Relaxed crystal structures

SbP4O12 (P-1), relaxed in r2SCAN+rVV10:
{"group": "P-1", "cell": {"a": 7.084, "b": 7.449, "c": 9.805, "alpha": 97.89, "beta": 108.24, "gamma": 109.27}, "sites": [["Sb", "1a", 0, 0, 0], ["Sb", "1g", 0, 0.5, 0.5], ["P", "2i", -0.0258, 0.3264, 0.7976], ["P", "2i", 0.281, 0.6984, 0.0162], ["P", "2i", 0.2974, 0.2496, 0.5277], ["P", "2i", 0.4941, 0.3276, 0.3064], ["O", "2i", -0.0379, 0.123, 0.7959], ["O", "2i", 0.0837, 0.6426, 0.3598], ["O", "2i", 0.1316, 0.7856, 0.9319], ["O", "2i", 0.1217, 0.3169, 0.4381], ["O", "2i", 0.1895, 0.6241, 0.1432], ["O", "2i", 0.2432, 0.085, 0.5905], ["O", "2i", 0.2068, 0.4817, 0.9033], ["O", "2i", 0.2783, 0.67, 0.6632], ["O", "2i", 0.338, 0.2321, 0.1523], ["O", "2i", 0.4195, 0.2209, 0.4199], ["O", "2i", 0.4828, 0.4527, 0.6477], ["O", "2i", 0.5149, 0.7958, 0.0818]]}

Sb2(PO4)2(P2O7) (P-3), relaxed in r2SCAN+rVV10:
{"group": "P-3", "cell": {"a": 4.885, "c": 12.806}, "sites": [["O", "1a", 0, 0, 0], ["P", "2c", 0, 0, 0.1221], ["O", "6g", 0.2699, 0.3241, 0.1527], ["Sb", "2d", "1/3", "2/3", 0.255], ["O", "6g", 0.3828, 0.0328, 0.3276], ["P", "2d", "2/3", "1/3", 0.3812], ["O", "2d", "2/3", "1/3", 0.4941]]}

BaSb2(PO4)4 (R-3), relaxed in r2SCAN+rVV10:
{"group": "R-3", "cell": {"a": 4.868, "c": 42.428}, "sites": [["Ba", "3a", 0, 0, 0], ["O", "6c", 0, 0, 0.3478], ["P", "6c", 0, 0, 0.3834], ["O", "18f", 0.2732, 0.3382, 0.0613], ["Sb", "6c", 0, 0, 0.0932], ["O", "18f", 0.6793, 0.6325, 0.1148], ["P", "6c", 0, 0, 0.7977], ["O", "6c", 0, 0, 0.8318]]}

Sb2P2TeO8(PO4)2(P2O7) (R-3), relaxed in r2SCAN+rVV10:
{"group": "R-3", "cell": {"a": 4.837, "c": 58.946}, "sites": [["O", "3a", 0, 0, 0], ["P", "6c", 0, 0, 0.0265], ["O", "18f", 0.7238, 0.6756, 0.0333], ["Sb", "6c", 0, 0, 0.7223], ["O", "18f", 0.6217, 0.9689, 0.0717], ["P", "6c", 0, 0, 0.4168], ["O", "6c", 0, 0, 0.4412], ["O", "6c", 0, 0, 0.7792], ["P", "6c", 0, 0, 0.8037], ["O", "18f", 0.3877, 0.0172, 0.1482], ["Te", "3b", 0, 0, 0.5]]}

PbSb2(PO4)2(P2O7)2 (R-3), relaxed in r2SCAN+rVV10:
{"group": "R-3", "cell": {"a": 4.917, "c": 57.943}, "sites": [["Pb", "3a", 0, 0, 0], ["O", "18f", 0.3257, 0.3655, 0.0222], ["P", "6c", 0, 0, 0.3629], ["O", "6c", 0, 0, 0.3899], ["P", "6c", 0, 0, 0.4169], ["O", "18f", 0.3913, 0.9904, 0.0903], ["Sb", "6c", 0, 0, 0.7794], ["O", "18f", 0.3002, 0.2804, 0.1287], ["P", "6c", 0, 0, 0.1405], ["O", "6c", 0, 0, 0.1654]]}

PbSb2(AsPO7)2(PO4)2 (R-3), relaxed in r2SCAN+rVV10:
{"group": "R-3", "cell": {"a": 4.966, "c": 58.971}, "sites": [["Pb", "3a", 0, 0, 0], ["O", "18f", 0.3372, 0.3448, 0.0224], ["As", "6c", 0, 0, 0.3634], ["O", "6c", 0, 0, 0.3923], ["P", "6c", 0, 0, 0.4189], ["O", "18f", 0.3968, 0.9898, 0.0921], ["Sb", "6c", 0, 0, 0.7808], ["O", "18f", 0.2997, 0.2751, 0.1295], ["P", "6c", 0, 0, 0.141], ["O", "6c", 0, 0, 0.1656]]}

PdSb2(PO4)2(P2O7)2 (R-3), relaxed in r2SCAN+rVV10:
{"group": "R-3", "cell": {"a": 4.841, "c": 57.333}, "sites": [["Pd", "3a", 0, 0, 0], ["O", "18f", 0.3089, 0.3497, 0.0203], ["P", "6c", 0, 0, 0.3603], ["O", "6c", 0, 0, 0.3877], ["P", "6c", 0, 0, 0.415], ["O", "18f", 0.3822, 0.9911, 0.0886], ["Sb", "6c", 0, 0, 0.7782], ["O", "18f", 0.3012, 0.2883, 0.128], ["P", "6c", 0, 0, 0.14], ["O", "6c", 0, 0, 0.1652]]}

PtSb2(PO4)2(P2O7)2 (R-3), relaxed in r2SCAN+rVV10:
{"group": "R-3", "cell": {"a": 4.848, "c": 57.367}, "sites": [["Pt", "3a", 0, 0, 0], ["O", "18f", 0.3082, 0.3504, 0.0205], ["P", "6c", 0, 0, 0.3606], ["O", "6c", 0, 0, 0.3879], ["P", "6c", 0, 0, 0.4152], ["O", "18f", 0.3832, 0.9912, 0.0887], ["Sb", "6c", 0, 0, 0.7783], ["O", "18f", 0.3009, 0.2876, 0.1281], ["P", "6c", 0, 0, 0.1401], ["O", "6c", 0, 0, 0.1652]]}

BaPbSb2(PO4)4(P2O7) (P3), relaxed in r2SCAN+rVV10:
{"group": "P3", "cell": {"a": 4.898, "c": 20.67}, "sites": [["Ba", "1a", 0, 0, -0.0014], ["O", "1b", "1/3", "2/3", 0.0264], ["P", "1b", "1/3", "2/3", 0.0996], ["O", "3d", 0.3088, 0.3551, 0.1235], ["Pb", "1a", 0, 0, 0.1905], ["O", "3d", 0.6684, 0.6324, 0.2521], ["P", "1c", "2/3", "1/3", 0.2728], ["O", "1c", "2/3", "1/3", 0.3485], ["P", "1c", "2/3", "1/3", 0.4242], ["O", "3d", 0.6108, 0.0093, 0.4431], ["Sb", "1b", "1/3", "2/3", 0.5064], ["O", "3d", 0.6999, 0.7174, 0.5511], ["P", "1a", 0, 0, 0.5843], ["O", "1a", 0, 0, 0.6542], ["O", "1b", "1/3", "2/3", 0.6608], ["P", "1b", "1/3", "2/3", 0.7307], ["O", "3d", 0.3176, 0.3675, 0.764], ["Sb", "1a", 0, 0, 0.8081], ["O", "3d", 0.7307, 0.6616, 0.8734], ["P", "1c", "2/3", "1/3", 0.8963], ["O", "1c", "2/3", "1/3", 0.9694]]}
